Relaxed surfaces of KVTeO6 (P-31c)

Miller indices refer to the conventional cell with roughly a = 5.2 Å, c = 12.1 Å. A slab's termination, or an adsorbate's site, needn't be the most stable one. Unless it was free, the lattice is the bulk crystal's, which may come from another functional.

A (0001) slab (4 K, 24 O, 4 Te and 4 V atoms), relaxed in r2SCAN:
36
Lattice="5.1086 0 0 0 8.8484 0 0 0 27.4453" pbc="T T F"
K 0.105 8.676 8.155
O 4.157 1.678 9.632
O 1.547 2.638 9.573
O 4.575 4.399 9.608
O 1.564 6.282 9.73
O 4.061 7.143 9.791
O 2.056 8.803 9.76
V 0.043 2.959 10.51
Te 2.582 1.48 10.779
Te 0.003 5.888 10.756
V 2.535 7.355 11
O 3.64 2.72 11.741
O 0.583 4.372 11.744
O 1.009 1.819 11.793
O 3.516 6.102 11.881
O 0.998 7.107 11.938
O 3.101 8.822 11.926
K 2.484 4.233 13.678
K 0.07 0.192 13.768
O 4.562 4.451 15.519
O 1.557 6.165 15.507
O 4.147 7.171 15.564
O 1.971 0.052 15.702
O 4.023 1.704 15.704
O 1.545 2.605 15.652
V 0.019 5.918 16.445
Te 5.081 2.944 16.666
Te 2.551 7.385 16.689
V 2.511 1.465 16.935
O 0.499 4.47 17.685
O 3.602 6.13 17.654
O 0.99 6.991 17.716
O 3.088 0.025 17.837
O 3.506 2.746 17.813
O 1.007 1.786 17.873
K 2.449 4.596 19.29

A (0001) slab (2 K, 12 O, 2 Te and 2 V atoms), relaxed in r2SCAN with the first 6 atoms held:
18
Lattice="5.1086 0 0 -2.5543 4.4242 0 0 0 25.5482" pbc="T T F"
K 0 0 11.826
O -0.974 1.75 13.723
O 1.526 2.706 13.723
O -0.552 4.393 13.723
Te 2.554 1.475 14.797
V 0 2.949 14.797
O 1.97 0.005 7.997
O 4.119 1.704 7.997
O 1.573 2.715 7.997
V 2.554 1.475 8.803
Te 0 2.949 9.145
O 3.084 0.058 10.138
O 1.063 1.724 10.138
O 3.516 2.641 10.138
O 1.038 1.843 15.951
O -1.477 2.604 15.951
O 0.439 4.402 15.951
K 0 0 17.256

A (11-24) slab (12 K, 72 O, 12 Te and 12 V atoms), relaxed in r2SCAN:
108
Lattice="8.8484 0 0 0 15.6734 0 0 0 25.8087" pbc="T T F"
O 6.874 0.799 7.499
O 4.364 2.938 7.544
O 1.974 8.636 7.499
O 4.485 10.774 7.544
O 1.919 0.828 7.895
O 6.929 8.665 7.895
O 6.942 3.681 8.119
K 4.165 5.932 8.054
O 1.907 11.517 8.119
K 4.684 13.768 8.054
O 1.934 3.546 8.223
O 6.915 11.383 8.223
Te 5.843 2.032 8.283
Te 3.006 9.869 8.283
V 2.918 1.91 8.495
V 5.931 9.746 8.495
O 4.392 0.849 8.837
O 4.456 8.686 8.837
O 8.807 5.114 9.623
O 0.042 12.951 9.623
V 7.349 4.076 9.81
V 1.499 11.912 9.81
K 8.716 0.063 9.894
K 0.132 7.9 9.894
Te 1.456 3.878 10.031
O 6.046 5.356 9.977
Te 7.392 11.715 10.031
O 2.802 13.193 9.977
O 6.271 2.403 10.07
O 2.578 10.239 10.07
O 2.577 2.281 10.241
O 8.76 2.793 10.228
O 2.686 5.326 10.164
O 6.271 10.117 10.241
O 0.088 10.629 10.228
O 6.163 13.162 10.164
O 4.335 6.682 11.7
O 4.514 14.519 11.7
O 7.128 4.162 11.758
O 1.721 11.999 11.758
Te 5.857 5.559 11.926
O 7.077 7.096 11.912
Te 2.992 13.396 11.926
O 1.771 14.933 11.912
K 4.592 1.56 11.982
O 1.637 4.143 11.966
O 1.77 7.011 12.02
K 4.256 9.397 11.982
O 7.212 11.98 11.966
O 7.079 14.848 12.02
V 2.906 5.437 12.117
V 5.942 13.274 12.117
O 4.361 4.34 12.281
O 4.488 12.177 12.281
O 0.063 0.655 13.528
O 8.785 8.492 13.528
V 7.331 7.395 13.692
V 1.518 15.232 13.692
O 2.788 0.852 13.843
K 8.681 3.435 13.827
O 6.194 5.821 13.788
O 6.061 8.689 13.843
K 0.168 11.272 13.827
O 2.655 13.658 13.788
O 2.653 5.736 13.896
Te 1.433 7.273 13.883
O 6.195 13.572 13.896
Te 7.416 15.11 13.883
O 6.145 0.833 14.05
O 8.759 6.15 14.109
O 2.704 8.67 14.05
O 0.09 13.987 14.109
O 4.512 2.203 15.581
O 1.847 2.715 15.567
O 7.11 7.506 15.645
O 4.336 10.04 15.581
O 7.001 10.552 15.567
O 1.739 15.343 15.645
O 7.002 2.593 15.738
O 1.846 10.43 15.738
Te 2.968 1.117 15.778
O 1.622 7.476 15.832
Te 5.881 8.954 15.778
O 7.226 15.312 15.832
K 4.557 4.932 15.915
K 4.292 12.769 15.915
V 5.923 0.92 15.999
V 2.925 8.756 15.999
O 4.382 7.718 16.185
O 4.466 15.555 16.185
O 0.032 4.146 16.972
O 8.816 11.983 16.972
V 1.507 3.086 17.314
V 7.342 10.923 17.314
Te 7.43 2.964 17.525
Te 1.418 10.8 17.525
O 2.491 1.449 17.586
O 6.358 9.286 17.586
O 6.331 1.315 17.69
O 2.518 9.151 17.69
K 8.589 6.901 17.754
K 0.26 14.737 17.754
O 2.505 4.168 17.914
O 6.344 12.004 17.914
O 0.06 2.058 18.264
O 6.398 4.196 18.31
O 8.788 9.894 18.264
O 2.45 12.033 18.31

A (10-12) slab (6 K, 36 O, 6 Te and 6 V atoms), relaxed in r2SCAN:
54
Lattice="5.1086 0 0 0 14.8174 0 0 0 24.9736" pbc="T T F"
O 0.208 5.218 7.46
O 2.885 12.55 7.691
O 1.495 2.724 8.005
O 4 10.106 7.965
O 4.06 2.202 8.55
Te 5.087 3.844 8.581
O 1.585 9.558 8.615
V 2.622 11.271 8.622
K 2.541 7.005 8.846
K 4.969 14.26 8.884
O 0.966 11.818 9.251
O 3.477 4.394 9.429
V 2.524 2.694 9.471
Te 0.015 10.144 9.481
O 1.97 1.054 10.024
O 1.065 3.86 10.109
O 4.565 8.429 10.134
O 3.623 11.31 10.105
O 3.105 2.726 11.316
O 1.549 7.444 11.44
O 0.585 10.136 11.385
O 4.075 14.78 11.432
Te 2.518 1.024 11.938
V 0.04 8.525 11.977
O 4.186 6.844 12.216
O 1.498 14.192 12.177
K 0 4.25 12.487
K 2.554 11.658 12.487
O 0.923 1.655 12.757
O 3.611 9.125 12.797
Te 2.591 7.475 13.036
V 5.069 14.791 12.997
O 3.56 1.055 13.534
O 1.034 8.537 13.542
O 4.524 13.18 13.588
O 2.003 5.773 13.658
O 0.544 0.07 14.84
O 4.044 4.639 14.865
O 3.139 7.445 14.95
O 1.486 12.007 14.868
O 1.632 4.105 15.545
V 2.585 5.805 15.503
Te 5.094 13.173 15.493
O 4.143 11.498 15.722
K 2.567 1.494 16.127
K 0.14 9.057 16.09
Te 0.021 4.655 16.393
O 1.049 6.297 16.424
V 2.487 12.045 16.352
O 3.523 13.758 16.359
O 3.613 5.775 16.969
O 1.109 13.21 17.008
O 2.223 10.766 17.283
O 4.901 3.281 17.514

A (10-13) slab (8 K, 48 O, 8 Te and 8 V atoms), relaxed in r2SCAN with the first 27 atoms held:
72
Lattice="5.1086 0 0 2.5543 17.8164 0 0 0 28.1488" pbc="T T F"
O 4.134 3.926 12.228
O 6.137 15.939 12.332
Te 5.109 14.305 12.353
K 2.554 0.668 12.599
O 3.106 6.687 12.64
O 4.557 12.467 12.557
Te 2.554 4.848 12.845
O 1.526 3.214 12.865
O 3.528 15.227 12.969
O 6.634 11.21 13.683
V 5.109 3.749 13.828
O 0.974 5.359 13.829
O 4.557 1.957 13.991
K 5.109 7.929 14.074
O 5.66 13.9 14.158
O 4.134 10.498 14.32
V 5.109 12.108 14.32
O 3.583 4.648 14.466
O 1.58 0.63 15.179
Te 2.554 11.01 15.304
O 3.583 12.643 15.283
O 2.003 9.171 15.509
O 0.552 3.391 15.592
K 2.554 15.189 15.55
Te 5.109 1.552 15.796
O 6.634 17.735 15.817
O 6.083 11.931 15.921
O 3.973 0.033 7.828
O 2.891 2.5 8.03
O 4.107 17.235 8.314
K 5.061 14.85 8.363
V 2.601 1.076 8.701
O 5.347 9.86 9.255
Te 2.551 17.611 9.323
O 0.951 1.483 9.42
O 1.574 7.34 9.381
O 7.154 15.774 9.568
K 4.98 3.955 9.677
O 4.123 6.71 9.827
Te 5.161 8.306 10.13
O 3.603 0.798 10.158
O 4.072 14.516 10.745
V 2.593 7.051 10.861
O 2.029 5.306 10.994
O 3.571 8.703 11.103
K 2.507 11.212 11.238
O 3.129 17.2 11.159
O 6.678 13.829 11.333
V 2.561 15.499 11.45
O 6.245 8.098 11.652
O 4.026 7.833 16.462
O 4.455 16.509 16.743
O 3.554 2.099 16.772
V 2.549 0.486 16.9
O 1.613 7.165 17.023
O 3.113 10.57 17.131
K 2.484 4.473 17.262
V 2.557 8.833 17.331
O 1.076 1.426 17.42
O 6.464 14.848 17.778
Te 5.106 7.532 17.964
O 3.835 14.258 18.113
O 6.131 9.134 18.32
Te 4.914 15.776 18.454
O 5.576 17.655 18.477
K 5.06 12.036 18.719
O 4.882 5.956 18.778
O 3.584 8.507 18.753
V 2.362 14.716 19.389
O 3.429 16.177 19.621
O 2.538 13.286 20.111
O 5.895 15.304 20.053
